Relaxed crystal structures

Pd2GaSb (P21/c), relaxed in r2SCAN:
{"group": "P2_1/c", "cell": {"a": 7.2, "b": 6.573, "c": 6.05, "beta": 90.18}, "sites": [["Pd", "4e", 0.1028, 0.1919, 0.4972], ["Pd", "4e", 0.3488, 0.7028, 0.0085], ["Ga", "4e", 0.1173, 0.5638, 0.309], ["Sb", "4e", 0.3672, 0.0851, 0.1988]]}

KRh8Sb5 (P4/mmm), relaxed in r2SCAN:
{"group": "P4/mmm", "cell": {"a": 4.225, "c": 15.812}, "sites": [["K", "1a", 0, 0, 0], ["Sb", "2h", 0.5, 0.5, 0.1194], ["Rh", "4i", 0, 0.5, 0.2124], ["Sb", "2g", 0, 0, 0.3095], ["Rh", "4i", 0, 0.5, 0.4046], ["Sb", "1d", 0.5, 0.5, 0.5]]}

CsRh8Sb5 (P4/mmm), relaxed in r2SCAN:
{"group": "P4/mmm", "cell": {"a": 4.207, "c": 17.059}, "sites": [["Cs", "1a", 0, 0, 0], ["Sb", "2h", 0.5, 0.5, 0.1441], ["Rh", "4i", 0, 0.5, 0.2319], ["Sb", "2g", 0, 0, 0.3223], ["Rh", "4i", 0, 0.5, 0.4111], ["Sb", "1d", 0.5, 0.5, 0.5]]}

CsHf2Rh8Sb2 (P4/mmm), relaxed in r2SCAN:
{"group": "P4/mmm", "cell": {"a": 3.962, "c": 16.454}, "sites": [["Cs", "1a", 0, 0, 0], ["Sb", "2h", 0.5, 0.5, 0.1621], ["Rh", "4i", 0, 0.5, 0.2662], ["Hf", "2g", 0, 0, 0.3789], ["Rh", "2h", 0.5, 0.5, 0.3842], ["Rh", "2e", 0, 0.5, 0.5]]}

CsHf2Ir8Sb2 (P4/mmm), relaxed in r2SCAN:
{"group": "P4/mmm", "cell": {"a": 3.968, "c": 16.618}, "sites": [["Cs", "1a", 0, 0, 0], ["Sb", "2h", 0.5, 0.5, 0.1593], ["Ir", "4i", 0, 0.5, 0.2661], ["Hf", "2g", 0, 0, 0.3786], ["Ir", "2h", 0.5, 0.5, 0.3838], ["Ir", "2e", 0, 0.5, 0.5]]}

CsHf3Ru3Ir8Sb2 (P4/mmm), relaxed in r2SCAN:
{"group": "P4/mmm", "cell": {"a": 3.96, "c": 20.523}, "sites": [["Cs", "1a", 0, 0, 0], ["Sb", "2h", 0.5, 0.5, 0.1292], ["Ir", "4i", 0, 0.5, 0.2158], ["Hf", "2g", 0, 0, 0.3067], ["Ru", "2h", 0.5, 0.5, 0.3124], ["Ir", "4i", 0, 0.5, 0.405], ["Hf", "1b", 0, 0, 0.5], ["Ru", "1d", 0.5, 0.5, 0.5]]}

CsSc3Ir11Sb2 (P4/mmm), relaxed in r2SCAN:
{"group": "P4/mmm", "cell": {"a": 3.939, "c": 20.571}, "sites": [["Cs", "1a", 0, 0, 0], ["Sb", "2h", 0.5, 0.5, 0.1297], ["Ir", "4i", 0, 0.5, 0.2165], ["Sc", "2g", 0, 0, 0.3075], ["Ir", "2h", 0.5, 0.5, 0.3127], ["Ir", "4i", 0, 0.5, 0.4052], ["Sc", "1b", 0, 0, 0.5], ["Ir", "1d", 0.5, 0.5, 0.5]]}

CsTi2Ir8Sb2 (P4/mmm), relaxed in r2SCAN:
{"group": "P4/mmm", "cell": {"a": 3.9, "c": 16.575}, "sites": [["Cs", "1a", 0, 0, 0], ["Sb", "2h", 0.5, 0.5, 0.163], ["Ir", "4i", 0, 0.5, 0.2733], ["Ti", "2g", 0, 0, 0.3792], ["Ir", "2h", 0.5, 0.5, 0.3867], ["Ir", "2e", 0, 0.5, 0.5]]}

CsLiTi2Ir11Sb2 (P4/mmm), relaxed in r2SCAN:
{"group": "P4/mmm", "cell": {"a": 3.891, "c": 20.235}, "sites": [["Cs", "1a", 0, 0, 0], ["Sb", "2h", 0.5, 0.5, 0.134], ["Ir", "4i", 0, 0.5, 0.2249], ["Ti", "2g", 0, 0, 0.3121], ["Ir", "2h", 0.5, 0.5, 0.317], ["Ir", "4i", 0, 0.5, 0.4099], ["Li", "1b", 0, 0, 0.5], ["Ir", "1d", 0.5, 0.5, 0.5]]}

CsTi2Ir8Sb2 (P4/mmm), relaxed in r2SCAN:
{"group": "P4/mmm", "cell": {"a": 3.931, "c": 16.18}, "sites": [["Cs", "1a", 0, 0, 0], ["Sb", "2h", 0.5, 0.5, 0.1617], ["Ir", "4i", 0, 0.5, 0.2693], ["Ti", "2h", 0.5, 0.5, 0.388], ["Ir", "2g", 0, 0, 0.3794], ["Ir", "2e", 0, 0.5, 0.5]]}

CsTi2Ir8Sb2 (Amm2), relaxed in r2SCAN:
{"group": "Amm2", "cell": {"a": 11.018, "b": 5.578, "c": 9.343}, "sites": [["Cs", "2a", 0, 0, 0.6667], ["Sb", "4c", 0.2657, 0, 0.0086], ["Ir", "4c", 0.3093, 0, 0.4962], ["Ir", "8f", 0.3093, 0.2516, 0.2554], ["Ti", "2b", 0.5, 0, 0.3259], ["Ti", "2b", 0.5, 0, 0.8376], ["Ir", "4e", 0.5, 0.2478, 0.5728]]}
